Relaxed point defects in InPO4 (Cmcm)

Each is one defect in a periodic cell, named by the atoms that it adds and removes. Nearby atoms may have rearranged, and its site needn't be the most stable one. Unless it was free, the lattice is the bulk crystal's, which may come from another functional.

In in place of one O atom (In17O63P16, charge +2, atomic moments summing to 0.8 μB), loosely relaxed in r2SCAN:
96
Lattice="10.6679 0 0 5.334 -8.0273 -6.8128 5.334 8.0273 -6.8128" pbc="T T T"
In 16.002 -0.012 -13.558
P 13.355 -1.196 -11.87
P 18.652 -1.195 -11.873
O 12.069 -0.295 -11.881
O 14.609 -0.265 -11.879
O 17.401 -0.26 -11.882
O 19.939 -0.296 -11.882
O 10.669 2.042 -10.9
O 13.362 -1.975 -10.575
O 18.643 -1.976 -10.579
O 16.001 2.041 -10.602
In 16.005 0.013 -10.177
In 10.669 0.056 -10.213
In 8.023 4.024 -10.18
In 13.311 4.024 -10.18
O 16.003 -2.051 -9.787
O 10.669 -2.018 -9.799
O 8.052 1.972 -9.798
O 13.283 1.972 -9.798
O 9.404 -3.747 -8.523
O 11.934 -3.746 -8.522
P 10.668 -2.812 -8.525
P 16.003 -2.785 -8.486
O 6.74 0.281 -8.504
O 9.294 0.263 -8.517
O 12.044 0.263 -8.517
O 14.599 0.284 -8.505
P 8.021 1.182 -8.509
P 13.317 1.182 -8.509
O 14.717 4.154 -8.522
O 17.287 4.156 -8.52
O 9.402 4.297 -8.484
O 11.934 4.298 -8.483
P 16.001 5.03 -8.504
P 10.668 5.217 -8.473
O 14.788 -3.823 -8.447
O 17.218 -3.82 -8.446
In 16.001 -5.681 -7.734
O 7.793 -5.992 -7.316
O 13.541 -5.993 -7.311
O 10.668 -2.066 -7.211
O 16.001 -1.996 -7.219
O 8.043 1.958 -7.213
O 13.293 1.958 -7.212
O 16.001 5.731 -7.156
O 10.668 5.993 -7.179
In 8.172 -3.943 -6.769
In 13.164 -3.942 -6.767
In 10.669 0.002 -6.819
In 5.336 0.054 -6.799
In 8.029 3.988 -6.783
In 13.308 3.989 -6.784
In 5.338 7.707 -6.753
O 10.665 -5.972 -6.375
O 7.987 -1.92 -6.416
O 13.347 -1.918 -6.419
O 5.334 2.081 -6.412
O 8.006 6.031 -6.342
O 13.329 6.033 -6.345
O 10.667 1.983 -6.209
P 5.334 -5.001 -5.231
P 10.667 -5.2 -5.068
O 9.403 -4.279 -5.066
O 11.93 -4.279 -5.067
O 4.023 -4.151 -5.13
O 6.645 -4.152 -5.132
P 7.992 -1.158 -5.105
P 13.346 -1.157 -5.107
O 9.28 -0.268 -5.108
O 12.06 -0.263 -5.109
O 6.728 -0.243 -5.092
O 14.612 -0.245 -5.092
P 5.335 2.852 -5.115
O 4.065 3.764 -5.111
O 6.604 3.763 -5.109
P 10.668 2.82 -4.961
O 9.398 3.724 -5.005
O 11.939 3.724 -5.005
O 8.008 -1.969 -3.832
O 13.325 -1.97 -3.836
O 5.335 2.053 -3.83
O 10.668 2.047 -3.621
In 10.67 -0.122 -3.457
In 5.336 0.018 -3.4
In 2.732 4.011 -3.42
In 7.938 4.011 -3.419
O 2.701 1.967 -3.027
O 7.965 1.967 -3.024
O 10.667 -2.126 -2.922
O 5.333 -2.003 -2.938
O 1.451 0.196 -1.807
O 9.222 0.201 -1.804
P 2.685 1.158 -1.756
P 7.984 1.158 -1.753
O 3.98 0.336 -1.636
O 6.691 0.333 -1.634

In in place of one O atom (In17O63P16, charge +4, atomic moments summing to 0.7 μB), loosely relaxed in r2SCAN:
96
Lattice="10.6679 0 0 5.334 -8.0273 -6.8128 5.334 8.0273 -6.8128" pbc="T T T"
P 13.422 -1.218 -11.926
P 18.656 -0.892 -11.921
O 12.139 -0.292 -11.927
O 14.677 -0.288 -11.929
O 17.351 -0.077 -11.925
O 19.848 0.296 -11.908
P 9.787 1.885 -11.914
O 18.798 -1.684 -10.651
O 13.401 -1.984 -10.624
O 10.607 1.902 -10.649
O 15.923 2.067 -10.608
In 18.661 -3.816 -10.281
In 15.998 0.007 -10.188
In 11.048 -0.027 -10.067
In 18.342 3.909 -10.145
In 13.474 3.933 -10.04
O 10.716 -2.026 -9.866
O 16.035 -2.033 -9.753
O 7.988 1.899 -9.793
O 13.237 1.9 -9.758
O 11.896 -3.824 -8.63
O 9.386 -3.672 -8.605
P 10.695 -2.823 -8.589
O 9.375 4.273 -8.588
P 10.648 5.153 -8.571
O 17.272 -3.755 -8.502
P 15.987 -2.866 -8.499
O 6.807 0.18 -8.501
O 9.371 0.242 -8.517
P 8.074 1.107 -8.5
O 11.942 4.278 -8.536
O 14.704 -3.73 -8.445
O 14.704 0.366 -8.444
P 13.4 1.226 -8.394
O 17.225 4.23 -8.394
O 14.719 4.354 -8.389
P 16.017 5.221 -8.431
O 12.214 0.203 -8.314
O 7.869 -6.166 -7.283
O 10.788 -2.078 -7.275
O 10.687 6.017 -7.338
O 13.324 -6.152 -7.235
O 16.041 -2.006 -7.198
O 8.044 1.917 -7.223
O 13.402 2.118 -7.196
O 16.051 6.046 -7.173
In 8.125 -4.133 -6.981
In 12.981 -4.157 -6.87
In 10.663 -0.015 -6.791
In 5.454 0.161 -6.839
In 8.068 3.969 -6.791
In 13.318 4.191 -6.742
O 5.261 -6.117 -6.376
O 10.587 -5.95 -6.424
O 7.989 -2.148 -6.388
O 10.757 2.023 -6.39
O 5.353 2.146 -6.393
O 8.068 6.039 -6.412
O 13.459 6.333 -6.37
O 13.587 -2.26 -6.23
In 5.127 -2.83 -5.176
P 10.509 -5.214 -5.105
O 14.266 -4.837 -5.102
O 9.135 -4.437 -5.107
O 11.673 -4.172 -5.101
P 8.038 -1.321 -5.122
O 4.044 -0.457 -5.08
O 6.736 -0.43 -5.129
O 9.292 -0.406 -5.129
O 12.122 -0.43 -5.145
P 10.728 2.823 -5.111
P 5.355 2.945 -5.108
O 9.438 3.707 -5.109
O 6.651 3.816 -5.106
O 11.948 3.828 -5.105
O 4.096 3.877 -5.103
P 13.377 -1.298 -5.048
O 7.986 -2.121 -3.84
O 13.427 -2.115 -3.769
O 10.759 2.007 -3.841
O 5.358 2.117 -3.844
In 10.663 -0.036 -3.458
In 5.48 0.126 -3.387
In 8.071 3.972 -3.43
O 5.352 -2.057 -3.088
O 10.719 -2.088 -2.95
O 8.04 1.923 -2.994
O 2.746 2.14 -3.023
O 1.573 0.182 -1.961
P 2.745 1.218 -1.851
O 4.063 0.387 -1.786
O 6.833 0.155 -1.73
O 9.399 0.26 -1.714
P 8.089 1.1 -1.726
In 0.432 0.012 -0.181
In 5.344 0.013 -0.039

In in place of one O atom (In17O63P16, charge -2, atomic moments summing to 0.8 μB), loosely relaxed in r2SCAN:
96
Lattice="10.6679 0 0 5.334 -8.0273 -6.8128 5.334 8.0273 -6.8128" pbc="T T T"
In 16.066 -0.05 -13.572
In 10.64 0.009 -13.566
P 13.324 -1.212 -11.934
P 18.675 -1.222 -11.893
O 12.061 -0.296 -11.923
O 14.586 -0.295 -11.929
O 17.414 -0.302 -11.858
O 19.947 -0.31 -11.879
O 13.29 -2.016 -10.655
O 18.694 -2.065 -10.644
O 16.065 1.96 -10.641
O 10.637 2.005 -10.546
In 13.291 3.859 -10.31
O 15.913 -2.165 -10.185
In 15.935 -0.062 -10.156
In 10.733 -0.023 -10.176
In 18.522 4.003 -10.2
O 10.698 -2.068 -9.822
O 13.377 1.749 -9.79
O 7.969 1.986 -9.767
O 17.129 -3.961 -8.913
P 15.977 -2.952 -8.888
O 9.382 -3.775 -8.601
O 11.913 -3.849 -8.573
O 14.643 -3.74 -8.644
P 10.662 -2.902 -8.564
O 9.257 0.242 -8.586
O 6.697 0.266 -8.521
P 7.982 1.143 -8.524
O 17.213 4.245 -8.473
O 9.326 4.321 -8.512
O 14.688 4.305 -8.543
P 15.963 5.199 -8.5
O 14.608 0.133 -8.396
O 12.043 0.174 -8.4
P 13.338 1.054 -8.448
O 11.843 4.2 -8.4
P 10.639 5.164 -8.416
O 16.147 -2.041 -7.713
O 10.742 -2.149 -7.254
O 8.137 -6.067 -7.23
O 13.422 -6.067 -7.231
O 8.031 1.917 -7.221
O 13.361 1.948 -7.235
O 15.966 5.99 -7.214
O 10.624 5.94 -7.118
In 13.319 4.004 -6.866
In 13.238 -4.034 -6.849
In 7.954 -3.938 -6.835
In 10.441 -0.123 -6.762
In 7.994 3.959 -6.827
In 5.429 -0.162 -6.693
O 8.29 -1.124 -6.468
O 10.79 -6.046 -6.386
O 10.698 1.936 -6.391
O 5.331 1.954 -6.389
O 7.976 6.007 -6.396
O 13.321 6.054 -6.394
O 5.444 -5.992 -6.281
O 13.525 -2.018 -6.337
In 5.938 -2.743 -5.311
O 6.593 3.714 -5.159
O 9.391 3.656 -5.154
O 11.947 3.72 -5.203
O 14.73 3.73 -5.192
P 10.686 -5.249 -5.102
O 14.352 -4.656 -5.088
O 9.433 -4.382 -5.1
O 11.875 -4.236 -5.112
P 13.359 -1.182 -5.077
O 12.008 -0.421 -5.142
P 5.319 2.799 -5.146
P 10.697 2.782 -5.143
P 5.191 -5.173 -5.003
P 8.126 -0.74 -5.008
O 14.5 -0.127 -5.007
O 6.896 0.217 -4.88
O 9.422 0.063 -4.773
O 7.986 -1.828 -3.971
O 13.399 -1.99 -3.791
O 5.284 2.121 -3.793
O 10.771 2.089 -3.805
In 13.361 3.882 -3.489
In 7.966 3.954 -3.474
In 5.362 0.056 -3.377
In 10.885 0.053 -3.305
O 10.713 -2.025 -2.962
O 2.699 1.829 -2.994
O 8.02 1.943 -2.972
O 5.387 -1.999 -2.848
O 4.017 0.204 -1.666
O 6.783 0.244 -1.66
O 9.336 0.262 -1.685
P 8.054 1.153 -1.692
O 1.474 0.213 -1.586
P 2.753 1.129 -1.649

In in place of one P atom (In17O64P15, charge -2), loosely relaxed in r2SCAN:
96
Lattice="10.6679 0 0 5.334 -8.0273 -6.8128 5.334 8.0273 -6.8128" pbc="T T T"
P 13.332 -1.185 -11.923
P 18.671 -1.185 -11.924
O 12.069 -0.283 -11.922
O 14.613 -0.289 -11.923
O 17.388 -0.291 -11.924
O 19.933 -0.283 -11.925
O 13.335 -1.989 -10.64
O 18.673 -1.987 -10.64
O 15.996 2.017 -10.644
In 8.004 -4.021 -10.209
In 10.664 -0.051 -10.157
In 16.001 0.008 -10.205
O 10.657 1.918 -10.078
O 10.67 -2.082 -9.802
O 16.004 -2.031 -9.815
O 7.939 1.962 -9.743
O 13.383 1.965 -9.745
O 9.399 -3.76 -8.501
O 11.946 -3.755 -8.498
O 14.724 -3.731 -8.547
O 17.286 -3.727 -8.542
P 10.671 -2.851 -8.496
P 16.004 -2.838 -8.533
O 6.691 0.261 -8.477
O 14.638 0.263 -8.482
P 7.98 1.157 -8.472
P 13.348 1.159 -8.475
O 9.393 4.293 -8.489
O 11.956 4.304 -8.492
O 14.736 4.268 -8.527
O 17.281 4.277 -8.532
P 10.671 5.189 -8.503
P 16.006 5.179 -8.535
O 9.192 0.185 -8.419
O 12.137 0.186 -8.421
O 8.054 -6.064 -7.289
O 13.277 -6.066 -7.29
O 15.999 -2.056 -7.243
O 10.666 -2.033 -7.235
O 7.985 1.965 -7.187
O 13.347 1.964 -7.189
O 10.67 5.996 -7.221
O 16.005 5.954 -7.233
O 15.998 -6.101 -6.947
In 8.001 -3.997 -6.79
In 13.357 -4.003 -6.789
In 5.328 -0.023 -6.793
In 10.666 0.023 -6.81
In 8.003 4.005 -6.823
In 13.336 4.003 -6.822
O 10.662 -6.013 -6.389
O 8.063 -1.89 -6.416
O 13.265 -1.895 -6.414
O 5.331 2.037 -6.391
O 10.667 2.077 -6.397
O 7.999 6.039 -6.394
O 13.336 6.037 -6.393
In 5.344 -5.393 -5.104
P 10.673 -5.202 -5.111
O 9.449 -4.267 -5.112
O 11.916 -4.294 -5.112
O 6.852 -4.041 -5.106
O 14.511 -4.03 -5.108
P 8.029 -1.138 -5.111
P 13.3 -1.144 -5.11
O 6.726 -0.253 -5.112
O 14.603 -0.257 -5.11
O 9.28 -0.184 -5.112
O 12.05 -0.188 -5.111
P 5.333 2.833 -5.11
P 10.668 2.86 -5.109
O 4.064 3.749 -5.11
O 6.603 3.748 -5.112
O 9.395 3.771 -5.109
O 11.941 3.771 -5.109
O 8.065 -1.886 -3.804
O 13.264 -1.893 -3.803
O 5.334 2.039 -3.828
O 10.668 2.075 -3.821
In 8.01 -3.993 -3.429
In 13.353 -4.002 -3.431
In 5.331 -0.023 -3.429
In 10.665 0.021 -3.413
In 7.998 4.004 -3.397
O 5.33 -2.055 -2.979
O 10.663 -2.036 -2.987
O 2.681 1.967 -3.033
O 7.985 1.964 -3.034
O 1.468 0.19 -1.802
O 9.196 0.187 -1.801
O 3.97 0.262 -1.742
O 6.693 0.26 -1.743
P 2.682 1.16 -1.748
P 7.982 1.157 -1.749
In 10.666 -0.043 -0.065
In 5.332 0.007 -0.017

In in place of one P atom (In17O64P15, charge -1, atomic moments summing to 0.8 μB), loosely relaxed in r2SCAN:
96
Lattice="10.6679 0 0 5.334 -8.0273 -6.8128 5.334 8.0273 -6.8128" pbc="T T T"
P 13.33 -1.181 -11.924
P 18.675 -1.18 -11.925
O 12.051 -0.274 -11.927
O 14.602 -0.276 -11.923
O 17.402 -0.275 -11.923
O 19.953 -0.274 -11.93
O 13.319 -1.977 -10.638
O 18.688 -1.975 -10.638
O 15.997 2.031 -10.643
In 13.346 -4.021 -10.211
In 18.659 -4.019 -10.211
In 10.666 -0.142 -10.152
In 16.002 0.014 -10.214
O 10.664 1.868 -10.096
O 10.669 -2.162 -9.822
O 16.003 -2.026 -9.825
O 8.041 1.954 -9.786
O 13.286 1.958 -9.785
O 9.396 -3.8 -8.49
O 11.946 -3.796 -8.488
O 14.726 -3.713 -8.532
O 17.283 -3.71 -8.529
P 10.67 -2.897 -8.493
P 16.004 -2.814 -8.532
O 6.699 0.298 -8.511
O 14.633 0.299 -8.514
P 8.009 1.157 -8.5
P 13.323 1.158 -8.5
O 14.73 4.223 -8.543
O 17.282 4.229 -8.546
O 9.394 4.311 -8.504
O 11.951 4.319 -8.506
P 16.004 5.126 -8.541
P 10.67 5.213 -8.503
O 9.211 0.166 -8.44
O 12.122 0.166 -8.441
O 10.666 -2.05 -7.252
O 16 -2.014 -7.253
O 7.933 -6.072 -7.242
O 13.402 -6.071 -7.242
O 8.013 1.969 -7.221
O 13.322 1.967 -7.22
O 16.003 5.86 -7.213
O 10.669 6.001 -7.209
O 16.001 -6.147 -6.96
In 16.003 7.876 -6.883
In 10.667 -8.017 -6.815
In 8.022 -3.967 -6.793
In 13.328 -3.967 -6.792
In 5.331 0.014 -6.803
In 10.667 0.009 -6.804
In 8.014 4.004 -6.823
In 13.324 4.003 -6.823
O 10.663 -5.997 -6.396
O 8.05 -1.873 -6.416
O 13.28 -1.875 -6.413
O 5.332 2.062 -6.393
O 10.667 2.066 -6.398
O 7.986 6.049 -6.396
O 13.348 6.048 -6.396
In 5.339 -5.377 -5.108
P 10.67 -5.188 -5.113
O 9.444 -4.255 -5.112
O 11.909 -4.273 -5.113
O 6.855 -4.069 -5.113
O 14.496 -4.061 -5.113
P 8.018 -1.121 -5.11
P 13.313 -1.122 -5.108
O 6.725 -0.227 -5.108
O 9.281 -0.183 -5.111
O 12.05 -0.185 -5.109
O 14.606 -0.229 -5.106
P 10.668 2.848 -5.108
P 5.334 2.855 -5.108
O 4.057 3.76 -5.11
O 6.612 3.76 -5.11
O 9.396 3.764 -5.109
O 11.941 3.764 -5.109
O 8.052 -1.877 -3.807
O 13.278 -1.88 -3.805
O 5.334 2.066 -3.82
O 10.669 2.064 -3.82
In 8.02 -3.973 -3.43
In 13.329 -3.977 -3.431
In 5.333 0.018 -3.411
In 10.664 0.004 -3.421
O 10.663 -2.055 -2.97
O 5.331 -2.01 -2.966
O 2.652 1.972 -2.995
O 8.016 1.969 -2.995
O 1.45 0.164 -1.781
O 9.215 0.162 -1.778
O 3.962 0.304 -1.701
O 6.703 0.305 -1.7
P 2.65 1.158 -1.718
P 8.016 1.158 -1.717
